Relaxed surfaces of RhSm2Ca5 (C2/m)

Miller indices refer to the conventional cell with roughly a = 38.5 Å, b = 3.9 Å, c = 7.8 Å, beta = 95.8°. A slab's termination, or an adsorbate's site, needn't be the most stable one. Unless it was free, the lattice is the bulk crystal's, which may come from another functional.

A (100) slab (10 Ca, 2 Rh and 4 Sm atoms), relaxed in PBEsol with the first 7 atoms held:
16
Lattice="3.9278 0 0 0 7.6637 0 0 0 31.8974" pbc="T T F"
Sm 0 0.432 13.195
Sm 0 4.293 13.253
Rh 1.964 6.255 13.275
Ca 1.964 2.331 15.918
Ca 1.964 6.207 16.037
Ca 0 0.465 18.749
Ca 0 4.243 18.737
Ca 1.964 4.058 7.876
Ca 0 0.543 8.219
Rh 0 4.011 10.148
Sm 1.964 6.035 10.586
Sm 1.964 2.239 10.816
Ca 1.964 6.184 21.44
Ca 1.964 2.357 21.462
Ca 0 0.435 24.093
Ca 0 4.274 24.096

A (40-1) slab (20 Ca, 4 Rh and 8 Sm atoms), relaxed in PBEsol:
32
Lattice="3.9278 0 0 1.9639 23.496 0 0 0 25.0302" pbc="T T F"
Ca 1.964 1.099 7.793
Ca 3.929 4.425 7.86
Ca 1.964 7.78 7.912
Sm 1.963 14.657 7.943
Ca 3.927 17.948 7.946
Ca 1.964 21.28 7.871
Sm 3.927 11.205 8.05
Rh 3.927 13.615 9.388
Rh 1.964 9.994 9.51
Ca 3.928 2.2 10.833
Ca 1.964 5.616 10.939
Sm 1.963 12.397 10.948
Ca 3.928 22.401 10.913
Sm 3.928 8.934 11.048
Ca 1.964 19.124 10.995
Ca 3.927 15.831 11.051
Ca 1.964 3.219 13.979
Sm 1.964 10.116 13.982
Ca 1.964 23.422 14.036
Sm 3.928 6.653 14.082
Ca 3.927 13.434 14.091
Ca 3.928 20.145 14.118
Ca 1.964 16.85 14.197
Rh 3.928 9.056 15.52
Rh 1.965 5.435 15.642
Sm 1.964 7.845 16.98
Ca 1.964 1.102 17.084
Sm 3.928 4.393 17.087
Ca 3.927 11.27 17.118
Ca 1.963 14.625 17.17
Ca 3.927 17.951 17.237
Ca 1.964 21.266 17.159

A (201) slab (20 Ca, 4 Rh and 8 Sm atoms), relaxed in PBEsol:
32
Lattice="3.9278 0 0 1.9639 21.3043 0 0 0 28.8445" pbc="T T F"
Sm 1.963 14.99 8.133
Ca 3.928 18.644 8.125
Ca 3.928 0.815 8.65
Ca 1.964 4.2 9.188
Rh 3.927 16.215 9.398
Ca 3.928 7.521 9.878
Ca 1.963 10.958 10.283
Sm 1.963 17.188 11.134
Sm 3.927 14.057 11.19
Ca 3.927 20.524 11.504
Ca 3.928 2.611 11.972
Ca 1.964 5.864 12.697
Rh 1.964 14.996 12.862
Ca 3.927 9.219 13.206
Ca 1.963 12.449 13.998
Sm 1.964 18.908 14.365
Sm 3.928 15.865 14.48
Ca 1.965 1.02 14.846
Ca 3.929 4.249 15.639
Rh 3.928 19.777 15.982
Ca 1.964 7.605 16.148
Ca 3.928 10.857 16.872
Ca 1.964 14.249 17.341
Sm 3.928 17.584 17.711
Sm 1.964 20.716 17.655
Ca 1.964 2.511 18.562
Ca 3.928 5.947 18.966
Rh 1.964 18.557 19.446
Ca 1.964 9.268 19.656
Ca 3.928 12.653 20.195
Ca 1.964 16.129 20.72
Sm 3.928 19.783 20.711

A (60-1) slab (30 Ca, 6 Rh and 12 Sm atoms), relaxed in PBEsol with the first 28 atoms held:
48
Lattice="3.9278 0 0 1.9639 28.6308 0 0 0 32.63" pbc="T T F"
Ca 3.928 10.338 12.12
Ca 3.928 26.451 12.455
Ca 1.964 13.58 12.853
Ca 3.928 1.062 13.187
Sm 3.928 16.865 13.644
Ca 1.964 4.292 13.95
Sm 1.964 20.256 14.2
Ca 3.928 7.535 14.655
Rh 1.964 15.39 14.939
Ca 3.928 23.489 14.956
Ca 1.964 10.842 15.474
Rh 3.928 18.941 15.491
Ca 1.964 26.796 15.775
Sm 3.928 14.075 16.23
Ca 1.964 1.408 16.48
Sm 1.964 17.466 16.786
Ca 3.928 4.638 17.243
Ca 3.928 20.751 17.577
Ca 1.964 7.88 17.975
Ca 1.964 23.993 18.31
Sm 3.928 11.165 18.767
Ca 3.928 27.223 19.072
Sm 1.964 14.556 19.323
Ca 3.928 1.835 19.777
Rh 1.964 9.69 20.062
Ca 3.928 17.789 20.079
Ca 1.964 5.142 20.596
Rh 3.928 13.241 20.614
Ca 1.964 19.187 7.865
Sm 3.928 22.519 8.584
Sm 1.964 25.961 9.178
Rh 1.964 21.047 9.788
Ca 1.964 0.576 9.934
Rh 3.928 24.629 10.362
Ca 1.964 16.541 10.47
Ca 3.928 3.855 10.697
Sm 3.928 19.682 11.082
Ca 1.964 7.1 11.417
Sm 1.964 23.133 11.658
Ca 1.964 21.136 20.906
Sm 3.928 8.368 21.268
Ca 3.928 24.403 21.609
Sm 1.964 11.782 21.842
Ca 1.964 27.629 22.311
Ca 3.928 15.092 22.63
Ca 1.964 18.353 23.344
Ca 3.928 21.582 24.138
Ca 1.964 24.799 24.767
